Relaxed structures: GeAt2

In GeAt2, every At atom was replaced by Br or I. Each began in the structure of GeAt2, and the atoms and the lattice relaxed within its symmetry.

GeBr2 (P63mc), relaxed in r2SCAN+rVV10 (VASP):
{"group": "P6_3mc", "cell": {"a": 3.988, "c": 12.666}, "sites": [["Br", "2a", 0, 0, 0.1277], ["Br", "2b", "1/3", "2/3", 0.3729], ["Ge", "2b", "1/3", "2/3", 0.0003]]}

GeBr2 (P63mc), relaxed in rev-vdW-DF2 (VASP):
{"group": "P6_3mc", "cell": {"a": 4.012, "c": 12.658}, "sites": [["Br", "2a", 0, 0, 0.129], ["Br", "2b", "1/3", "2/3", 0.3717], ["Ge", "2b", "1/3", "2/3", 0.0002]]}

GeI2 (P63mc), relaxed in r2SCAN+rVV10 (VASP):
{"group": "P6_3mc", "cell": {"a": 4.222, "c": 13.846}, "sites": [["Ge", "2b", "1/3", "2/3", 0.0003], ["I", "2a", 0, 0, 0.1268], ["I", "2b", "1/3", "2/3", 0.3739]]}

GeI2 (P63mc), relaxed in rev-vdW-DF2 (VASP):
{"group": "P6_3mc", "cell": {"a": 4.234, "c": 13.793}, "sites": [["Ge", "2b", "1/3", "2/3", 0.0004], ["I", "2a", 0, 0, 0.1286], ["I", "2b", "1/3", "2/3", 0.372]]}

GeI2 (P63mc), held on the lattice of GeAt2, relaxed in r2SCAN+rVV10 (VASP):
{"group": "P6_3mc", "cell": {"a": 4.313, "c": 14.129}, "sites": [["Ge", "2b", "1/3", "2/3", 0.0003], ["I", "2a", 0, 0, 0.1223], ["I", "2b", "1/3", "2/3", 0.3784]]}

GeI2 (P63mc), held on the lattice of GeAt2, relaxed in rev-vdW-DF2 (VASP):
{"group": "P6_3mc", "cell": {"a": 4.328, "c": 14.102}, "sites": [["Ge", "2b", "1/3", "2/3", 0.0005], ["I", "2a", 0, 0, 0.1237], ["I", "2b", "1/3", "2/3", 0.3767]]}
